Relaxed point defects in Ge4Se9 (Pca21)

Each is one defect in a periodic cell, named by the atoms that it adds and removes. Nearby atoms may have rearranged, and its site needn't be the most stable one. Unless it was free, the lattice is the bulk crystal's, which may come from another functional.

Se in place of one Ge atom (Ge31Se73, charge -1, atomic moments summing to 0.6 μB), loosely relaxed in r2SCAN+rVV10:
104
Lattice="0 7.0306 -12.0865 0 -7.0306 -12.0865 -17.8403 0 0" pbc="T T T"
Se -3.72 -0.455 -20.54
Se -12.705 0.33 -20.468
Se -15.841 -1.264 -20.173
Se -6.943 1.15 -20.219
Se -9.047 2.241 -20.181
Ge -11.931 -1.406 -19.055
Ge -2.99 1.288 -19.116
Ge -3.969 -2.215 -18.966
Ge -12.932 2.084 -18.879
Se -6.252 -2.403 -18.392
Se -9.666 -1.239 -18.405
Se -0.751 1.127 -18.403
Se -15.214 2.257 -18.303
Ge -6.302 2.187 -18.175
Ge -15.226 -2.267 -18.099
Ge -0.709 -1.24 -18.122
Ge -9.629 1.131 -18.142
Se -4.325 1.358 -17.184
Se -13.242 -1.46 -17.098
Se -2.616 -2.13 -17.031
Se -11.513 1.977 -16.984
Se -7.949 1.638 -16.551
Se -16.869 -1.639 -16.502
Se -5.66 -3.846 -14.456
Se -5.362 -0.485 -14.481
Se -14.743 -3.332 -14.402
Se -5.638 3.175 -14.436
Se -14.785 3.654 -14.421
Se -1.782 1.445 -14.316
Se -17.364 2.554 -14.286
Se -1.963 -5.69 -14.215
Se -17.673 -4.638 -14.164
Se -13.895 0.379 -14.184
Se -8.967 -2.122 -14.084
Se -11.126 -1.049 -14.072
Se -8.916 4.833 -14.117
Ge -14.925 5.569 -13.174
Ge -5.915 -5.733 -13.071
Ge -14.878 -1.379 -13.053
Ge -5.83 1.3 -13.012
Ge -13.827 -4.912 -12.876
Ge -5.012 -2.192 -12.883
Se -11.479 2.738 -12.891
Ge -4.955 4.85 -12.902
Se -11.535 -4.58 -12.353
Se -17.115 -0.999 -12.407
Se -17.163 5.9 -12.44
Se -8.134 -5.841 -12.284
Ge -16.883 1.374 -12.271
Ge -2.411 2.366 -12.269
Ge -2.606 -4.709 -12.154
Se -2.751 -2.323 -12.2
Se -2.703 4.75 -12.226
Ge -11.592 5.01 -12.151
Ge -17.118 -5.813 -12.146
Ge -8.297 -1.109 -12.053
Se -8.036 1.263 -12.144
Ge -8.252 5.852 -12.063
Ge -11.643 -2.208 -12.041
Se -12.988 1.482 -11.541
Se -4.545 -5.651 -11.17
Se -4.301 1.34 -11.228
Se -13.612 5.615 -11.166
Se -15.229 -5.009 -10.971
Se -6.442 -2.171 -10.999
Se -13.719 -1.733 -11.011
Se -6.368 4.878 -10.998
Se -15.12 2.305 -10.917
Se -0.709 1.97 -10.646
Se -0.944 -5.247 -10.549
Se -10.025 -1.461 -10.459
Se -9.978 5.533 -10.476
Se -3.203 -3.826 -8.396
Se -3.797 -0.449 -8.422
Se -3.175 3.186 -8.409
Se -12.058 -3.307 -8.281
Se -12.159 3.699 -8.34
Se -12.791 0.265 -8.238
Se -6.982 1.167 -8.103
Se -9.098 2.236 -8.087
Se -0.1 4.672 -8.056
Se -0.102 -2.383 -8.039
Se -15.832 -1.3 -7.973
Ge -3.003 1.28 -7.016
Ge -4.013 -2.215 -6.848
Ge -11.934 -1.431 -6.826
Ge -12.972 2.114 -6.762
Se -6.289 -2.46 -6.274
Se -0.778 1.093 -6.278
Se -9.677 -1.179 -6.17
Se -15.235 2.375 -6.16
Ge -6.328 2.249 -6.085
Ge -0.717 -1.284 -6.008
Ge -9.665 1.198 -6.006
Ge -15.246 -2.396 -5.928
Se -4.35 1.418 -5.096
Se -2.654 -2.147 -4.928
Se -13.223 -1.725 -4.889
Se -11.562 2.062 -4.87
Se -16.922 -1.786 -4.364
Se -7.985 1.786 -4.443
Se -5.287 -0.467 -2.42
Se -13.999 0.351 -2.36
Se -10.928 -0.922 -2.088
